Relaxed structures from a DFT study of an O vacancy near the interface of amorphous Al2O3 on amorphous InGaZn4O7

They can include metastable forms and reference structures, such as a clean host or a free molecule. Learned potentials proposed many of the starting structures, and made any amorphous part.

A periodic cell (Al52Ga11In11O154Zn44, charge +1, net moment 1 μB), relaxed in HSE06:
272
Lattice="11 0 0 0 11 0 0 0 25.5228" pbc="T T T"
Al 3.634 1.345 0.023
Zn 3.592 4.367 0.048
Zn 0.571 1.343 0.164
O 5.531 3.874 0.16
Zn 2.334 6.908 0.246
O 8.585 7.775 0.182
Al 10.706 4.6 0.316
Zn 10.551 7.913 0.428
Zn 5.105 8.646 0.358
Ga 6.66 0.504 0.489
O 7.018 9.736 0.575
In 7.593 5.844 0.655
O 3.209 8.815 0.751
Zn 8.633 2.31 1.395
O 3.016 5.612 1.423
O 6.021 7.216 1.417
O 3.977 1.87 1.681
O 10.446 1.565 1.814
O 7.782 3.985 2.049
O 6.888 1.357 2.103
O 10.883 4.495 2.098
O 0.84 7.624 2.115
In 7.747 8.461 2.116
In 5.744 3.197 2.253
Zn 4.479 6.529 2.374
Zn 1.362 5.738 2.536
O 8.644 6.593 2.562
Zn 2.366 8.88 2.569
Zn 10.677 10.91 2.77
Ga 3.068 0.972 3.019
O 9.527 9.36 2.987
O 1.68 10.689 3.018
Zn 0.34 2.822 3.137
O 4.897 4.88 3.305
In 8.928 4.832 3.634
Zn 10.495 7.7 3.555
O 3.793 7.914 3.62
O 6.956 9.567 3.673
O 4.396 0.016 3.84
Zn 6.321 0.628 3.842
O 2.186 2.447 3.785
O 5.557 2.522 4.35
O 1.948 5.487 4.431
Zn 5.26 8.956 4.447
In 3.429 3.89 4.592
Ga 8.647 9.995 4.63
O 10.216 3.437 4.664
O 10.279 0.16 4.79
Zn 5.772 5.727 4.844
O 0.96 8.421 4.894
O 9.939 6.352 5.04
Zn 1.099 10.385 5.019
Zn 2.637 7.313 5.098
O 7.581 5.006 5.295
O 7.662 0.401 5.397
O 6.37 7.367 5.611
Zn 4.238 0.498 5.714
In 0.374 4.863 5.722
Ga 8.155 6.864 5.934
O 8.937 8.656 5.878
Zn 9.406 1.5 5.979
In 6.442 3.196 6.15
O 4.62 4.649 6.059
O 2.381 0.204 6.211
O 4.989 9.721 6.218
In 10.792 8.03 6.605
O 1.753 3.584 6.672
O 3.299 7.647 6.887
Zn 6.576 10.757 6.904
O 5.366 1.432 7.03
Zn 1.487 1.658 7.014
O 8.201 2.492 7.16
Zn 5.389 8.099 7.261
O 0.512 6.193 7.415
Zn 2.866 9.566 7.405
O 10.686 1.419 7.614
O 8.618 6.843 7.8
O 0.886 9.279 7.763
Zn 4.606 5.096 7.946
O 6.167 3.982 8.144
Zn 2.233 6.82 8.249
O 6.675 9.543 8.416
Ga 1.918 3.83 8.521
Zn 4.217 1.202 8.591
Zn 9.7 2.854 8.573
Zn 7.247 5.528 8.647
Zn 0.076 10.785 8.636
O 5.624 6.71 8.659
Zn 6.973 2.34 8.783
O 2.53 2.124 8.898
Zn 10.183 5.741 8.915
O 3.83 10.312 8.953
O 3.059 5.118 9.104
In 8.22 8.508 9.282
O 0.314 3.992 9.385
O 8.699 4.528 9.403
O 9.499 10.138 9.654
O 5.69 1.379 9.945
O 2.638 7.636 9.958
O 8.537 2.061 10.081
Zn 5.665 10.223 10.08
Zn 4.742 7.267 10.25
O 10.609 7.024 10.307
O 1.146 10.99 10.291
In 2.814 9.688 10.717
Ga 8.57 0.371 10.783
In 2.114 1.714 10.988
Ga 8.373 3.687 11.13
Ga 1.243 7.224 11.095
O 4.724 8.892 11.28
O 7.229 10.267 11.272
Ga 5.398 2.435 11.414
O 6.559 3.89 11.384
Zn 0.35 4.424 11.354
Zn 3.459 5.008 11.375
Zn 10.755 9.963 11.383
O 3.695 3.13 11.496
O 3.462 0.356 11.848
Zn 9.206 6.963 11.766
O 9.553 4.966 11.861
O 4.913 6.164 11.922
O 1.216 8.813 11.995
O 0.692 2.69 12.138
O 1.719 5.716 12.085
O 9.748 0.421 12.173
O 9.441 8.673 12.62
Zn 6.436 5.319 12.784
O 8.46 2.661 12.891
Zn 4.76 7.872 12.995
Zn 7.759 9.603 13.018
Ga 10.182 1.972 13.114
O 5.636 1.617 13.15
Al 4.104 0.539 13.448
O 7.991 6.273 13.582
Zn 0.07 8.595 13.684
Zn 9.612 5.249 13.838
O 3.006 7.533 13.873
Ga 7.118 2.433 14.126
Zn 4.324 3.239 14.148
Al 2.004 6.066 14.06
O 6.363 8.353 14.097
Zn 1.566 2.701 14.161
O 2.747 4.428 14.233
O 0.209 6.684 14.201
O 3.187 1.665 14.328
O 6.188 4.082 14.344
O 4.239 9.985 14.349
O 0.215 1.236 14.383
O 10.539 3.733 14.408
O 7.234 10.655 14.599
O 1.265 9.64 14.829
Al 7.574 7.332 14.976
Al 2.873 8.912 14.955
Al 5.811 9.784 15.26
Al 0.384 0.011 15.55
O 7.811 1.902 15.767
O 9.068 7.829 15.826
O 9.728 10.428 15.945
Al 8.144 0.195 15.98
O 4.335 5.702 16.015
O 1.782 5.995 15.961
Al 0.156 6.733 16.031
Al 10.775 3.794 16.125
Al 5.895 4.79 16.073
O 4.611 3.258 16.187
Al 2.951 4.458 16.157
O 6.801 6.391 16.217
O 1.502 3.264 16.263
O 5.352 0.172 16.555
O 10.094 5.431 16.577
O 3.188 8.399 16.596
O 6.399 8.912 16.694
O 0.913 0.556 17.049
O 7.401 4.169 16.981
Al 9.74 8.976 16.964
Al 4.856 1.787 17.129
O 0.338 8.2 17.055
O 9.855 2.895 17.252
Al 3.535 6.502 17.428
Al 1.631 2.006 17.535
Al 7.972 2.546 17.531
Al 8.565 5.358 17.557
O 7.756 0.026 17.722
Al 6.436 7.465 17.792
Al 1.923 8.648 17.834
O 3.297 1.535 17.943
O 3.064 4.746 17.934
Al 6.105 10.254 17.978
O 6.184 2.344 18.215
O 5.043 6.56 18.441
O 7.796 6.603 18.556
O 2.427 7.198 18.628
O 9.492 9.439 18.662
O 2.22 10.04 18.828
O 1.105 2.948 18.925
O 8.802 1.908 19.091
Al 10.21 3.079 19.109
O 9.181 4.582 19.107
O 5.993 8.825 19.068
Al 8.956 0.149 19.239
Al 3.34 0.335 19.245
O 5.102 0.137 19.317
Al 2.518 4.191 19.487
Al 5.753 3.11 19.724
O 3.955 3.122 20.104
O 6.465 4.703 20.057
O 1.149 5.296 20.073
Al 5.204 5.94 20.088
O 0.738 8.416 20.139
Al 10.011 8.515 20.06
Al 8.19 5.635 20.154
O 10.684 0.258 20.257
Al 2.038 6.96 20.333
Al 1.188 10.149 20.416
O 9.332 7.011 20.461
O 3.583 5.588 20.64
Al 5.058 8.651 20.564
O 7.766 10.815 20.55
O 2.458 0.421 20.781
Al 6.117 0.355 20.857
O 10.548 3.032 20.945
O 3.327 8.341 20.966
O 5.913 2.077 21.145
O 5.869 7.168 21.192
Al 0.583 4.365 21.424
O 9.526 9.197 21.641
Al 10.759 1.429 21.666
O 5.31 9.995 21.652
Al 4.27 2.641 21.845
O 8.383 5.559 22.021
O 2.199 3.773 22.051
O 1.847 6.643 22.133
Al 9.033 7.309 22.184
Al 8.417 10.497 22.221
O 0.957 10.083 22.351
O 9.248 1.135 22.519
Al 3.297 5.345 22.508
Al 2.363 0.325 22.569
Al 2.989 8.081 22.73
O 3.97 1.157 22.766
O 4.727 4.089 22.819
O 1.082 1.62 22.93
O 6.849 0.334 22.983
O 10.798 4.828 22.958
O 7.646 7.934 23.019
Al 5.987 7.227 23.085
O 4.221 6.841 23.163
Al 8.966 4.597 23.336
O 10.441 7.504 23.264
O 7.571 3.391 23.398
Al 10.626 9.318 23.363
Al 5.082 10.573 23.375
Al 7.911 1.67 23.537
O 3.269 9.857 23.477
Al 0.816 6.369 23.632
Al 1.658 3.271 23.765
O 8.974 9.956 23.887
Al 6.057 4.223 23.999
O 2.303 5.108 24.095
O 5.771 8.88 24.082
O 6.54 5.886 24.222
O 1.937 7.888 24.189
Al 7.72 8.896 24.553
O 3.017 2.732 24.759
Al 2.128 9.573 24.992
O 5.063 0.413 25.074
O 0.401 3.172 25.083
O 9.092 4.762 25.115
O 0.308 9.552 25.074
O 8.027 1.481 25.261
O 0.374 6.166 25.412
O 2.193 0.315 25.518

A periodic cell (Al52Ga11In11O154Zn44), relaxed in HSE06:
272
Lattice="11 0 0 0 11 0 0 0 25.5228" pbc="T T T"
Al 3.618 1.339 0.014
Zn 3.573 4.386 0.046
Zn 0.557 1.343 0.15
O 5.523 3.892 0.161
O 8.568 7.755 0.161
Al 10.672 4.592 0.322
Zn 2.249 6.957 0.338
Zn 5.075 8.626 0.335
Zn 10.514 7.91 0.449
Ga 6.633 0.469 0.489
In 7.527 5.802 0.645
O 6.999 9.705 0.557
O 3.188 8.836 0.757
Zn 8.623 2.228 1.405
O 2.981 5.605 1.422
O 5.952 7.206 1.379
O 3.968 1.833 1.676
O 10.448 1.519 1.801
O 7.78 3.883 2.03
O 6.862 1.3 2.105
O 10.855 4.465 2.106
O 0.867 7.606 2.132
In 7.732 8.413 2.096
In 5.737 3.156 2.261
Zn 4.455 6.5 2.381
O 8.458 6.489 2.492
Zn 1.347 5.699 2.567
Zn 2.411 8.874 2.599
Zn 10.697 10.854 2.748
O 9.546 9.3 2.934
Ga 3.072 0.946 3.036
O 1.684 10.655 3.035
Zn 0.333 2.763 3.142
O 4.867 4.836 3.285
In 8.943 4.767 3.567
Zn 10.58 7.742 3.645
O 3.796 7.884 3.65
O 6.968 9.55 3.635
O 2.181 2.421 3.777
Zn 6.303 0.594 3.863
O 4.384 10.984 3.858
O 5.546 2.496 4.348
O 1.965 5.463 4.433
Zn 5.323 8.87 4.464
In 3.423 3.848 4.621
Ga 8.649 9.972 4.59
O 10.215 3.346 4.675
O 10.279 0.124 4.754
Zn 5.767 5.675 4.81
O 9.963 6.245 4.869
O 0.933 8.386 5.009
Zn 2.622 7.3 5.14
Zn 1.074 10.342 5.058
O 7.574 4.927 5.209
O 7.686 0.384 5.378
O 6.383 7.306 5.572
In 0.373 4.827 5.692
O 8.957 8.558 5.728
Zn 4.25 0.408 5.75
Ga 8.179 6.762 5.821
Zn 9.431 1.521 5.93
In 6.455 3.175 6.146
O 4.625 4.629 6.064
O 2.379 0.152 6.236
O 5.129 9.708 6.199
O 1.778 3.548 6.638
In 10.683 7.98 6.737
O 3.316 7.696 6.905
Zn 6.656 10.775 6.949
O 5.373 1.426 7.02
Zn 1.504 1.627 7.042
O 8.205 2.451 7.161
Zn 5.436 8.122 7.266
O 0.6 6.155 7.358
Zn 2.774 9.545 7.474
O 10.69 1.409 7.594
O 8.798 6.661 7.58
O 0.81 9.266 7.821
Zn 4.658 5.108 7.951
O 6.236 4.03 8.123
Zn 2.269 6.812 8.256
Ga 1.935 3.84 8.484
O 6.701 9.612 8.497
Zn 4.229 1.223 8.573
Zn 9.707 2.845 8.565
Zn 7.34 5.622 8.591
O 5.656 6.732 8.63
Zn 0.011 10.795 8.674
Zn 6.999 2.392 8.802
Zn 10.205 5.715 8.835
O 2.549 2.139 8.894
O 3.807 10.343 8.942
O 3.087 5.11 9.093
O 0.334 3.959 9.357
O 8.716 4.525 9.39
In 8.026 8.588 9.727
O 9.489 10.196 9.748
O 5.691 1.422 9.947
O 2.722 7.654 9.953
O 8.545 2.097 10.11
Zn 5.649 10.318 10.1
Zn 4.812 7.315 10.238
O 1.148 0.026 10.306
O 10.798 6.862 10.272
In 2.823 9.723 10.717
Ga 8.597 0.436 10.858
In 2.107 1.757 10.985
Ga 8.378 3.742 11.123
Ga 1.345 7.225 11.107
Zn 0.341 4.508 11.308
Zn 3.498 5.036 11.346
O 4.751 8.943 11.28
O 7.246 10.305 11.318
Ga 5.406 2.468 11.423
O 6.561 3.919 11.395
Zn 10.763 9.989 11.408
O 3.703 3.158 11.518
Zn 9.173 7.014 11.482
O 3.473 0.396 11.841
O 9.541 5.028 11.851
O 4.936 6.201 11.911
O 1.249 8.825 11.98
O 0.696 2.76 12.135
O 1.782 5.728 12.127
O 9.771 0.452 12.254
O 9.487 8.642 12.609
Zn 6.468 5.365 12.781
O 8.462 2.697 12.891
Zn 4.776 7.901 12.983
Zn 7.822 9.577 13.049
Ga 10.196 2.046 13.136
O 5.65 1.635 13.153
Al 4.115 0.568 13.441
O 7.964 6.259 13.662
Zn 0.091 8.584 13.672
Zn 9.644 5.354 13.8
O 3.033 7.56 13.888
Ga 7.128 2.47 14.124
Zn 1.582 2.748 14.144
Zn 4.335 3.26 14.138
Al 2.046 6.085 14.069
O 6.356 8.362 14.113
O 0.259 6.697 14.25
O 3.193 1.69 14.324
O 6.177 4.098 14.349
O 2.761 4.444 14.269
O 4.244 10.017 14.345
O 0.224 1.311 14.421
O 10.529 3.796 14.397
O 7.251 10.647 14.608
O 1.27 9.673 14.807
Al 7.555 7.338 15.003
Al 2.88 8.949 14.952
Al 5.812 9.796 15.256
Al 0.394 0.041 15.538
O 7.809 1.913 15.767
O 9.023 7.868 15.858
O 9.743 10.458 15.949
Al 8.151 0.208 15.979
O 4.351 5.708 16.032
O 1.846 6.03 16.012
Al 10.765 3.812 16.113
Al 5.902 4.801 16.074
Al 0.213 6.732 16.07
O 4.606 3.267 16.196
Al 2.977 4.449 16.177
O 1.496 3.29 16.273
O 6.805 6.4 16.263
O 5.353 0.192 16.552
O 10.114 5.457 16.605
O 3.184 8.442 16.598
O 6.348 8.917 16.704
O 0.934 0.556 17.047
O 7.407 4.179 16.975
Al 9.743 9.001 16.96
Al 4.853 1.796 17.132
O 0.343 8.225 17.053
O 9.858 2.903 17.244
Al 3.504 6.51 17.417
Al 1.625 2.02 17.531
Al 7.976 2.563 17.526
Al 8.55 5.394 17.547
O 7.753 0.016 17.718
Al 6.415 7.479 17.809
Al 1.925 8.677 17.834
O 3.292 1.55 17.947
O 3.075 4.744 17.954
Al 6.092 10.263 17.975
O 6.186 2.354 18.216
O 5.009 6.595 18.455
O 7.772 6.611 18.582
O 2.403 7.212 18.624
O 9.497 9.446 18.665
O 2.216 10.054 18.847
O 1.097 2.949 18.932
O 8.803 1.909 19.078
Al 10.203 3.09 19.101
O 9.163 4.586 19.096
O 5.997 8.844 19.084
Al 8.948 0.15 19.234
O 5.092 0.152 19.314
Al 3.329 0.358 19.256
Al 2.51 4.194 19.502
Al 5.74 3.107 19.727
O 3.942 3.108 20.11
O 6.443 4.702 20.055
O 1.132 5.302 20.07
Al 5.184 5.94 20.082
Al 10.004 8.513 20.061
Al 8.178 5.635 20.151
O 0.73 8.424 20.151
O 10.675 0.264 20.264
Al 2.02 6.968 20.332
Al 1.177 10.158 20.426
O 9.341 7.001 20.463
O 7.761 10.819 20.547
O 3.566 5.578 20.638
Al 5.042 8.647 20.561
O 2.446 0.43 20.795
Al 6.11 0.351 20.857
O 10.527 3.04 20.941
O 3.314 8.331 20.97
O 5.903 2.073 21.148
O 5.853 7.165 21.187
Al 0.562 4.374 21.423
O 9.514 9.192 21.638
O 5.287 9.996 21.641
Al 10.743 1.439 21.667
Al 4.258 2.629 21.846
O 2.177 3.771 22.04
O 8.368 5.553 22.014
O 1.832 6.641 22.134
Al 9.028 7.301 22.183
Al 8.409 10.494 22.217
O 0.939 10.087 22.364
O 9.233 1.135 22.52
Al 3.276 5.336 22.505
Al 2.343 0.326 22.584
Al 2.978 8.066 22.738
O 3.953 1.153 22.776
O 4.704 4.077 22.816
O 1.063 1.627 22.933
O 6.834 0.324 22.968
O 10.778 4.827 22.959
O 7.634 7.928 23.005
Al 5.973 7.219 23.073
O 4.209 6.824 23.155
Al 8.945 4.593 23.335
O 10.435 7.499 23.262
O 7.551 3.38 23.393
Al 10.611 9.31 23.369
Al 5.065 10.559 23.368
Al 7.89 1.659 23.536
O 3.252 9.843 23.47
Al 0.812 6.363 23.648
Al 1.643 3.279 23.767
O 8.961 9.95 23.882
Al 6.036 4.213 23.992
O 2.274 5.097 24.086
O 5.749 8.87 24.061
O 6.53 5.874 24.194
O 1.933 7.87 24.205
Al 7.708 8.88 24.546
O 3.005 2.739 24.766
Al 2.11 9.567 24.987
O 5.043 0.399 25.062
O 0.382 3.174 25.083
O 9.065 4.754 25.108
O 0.292 9.533 25.081
O 7.997 1.45 25.254
O 0.343 6.162 25.424
O 2.172 0.317 25.473
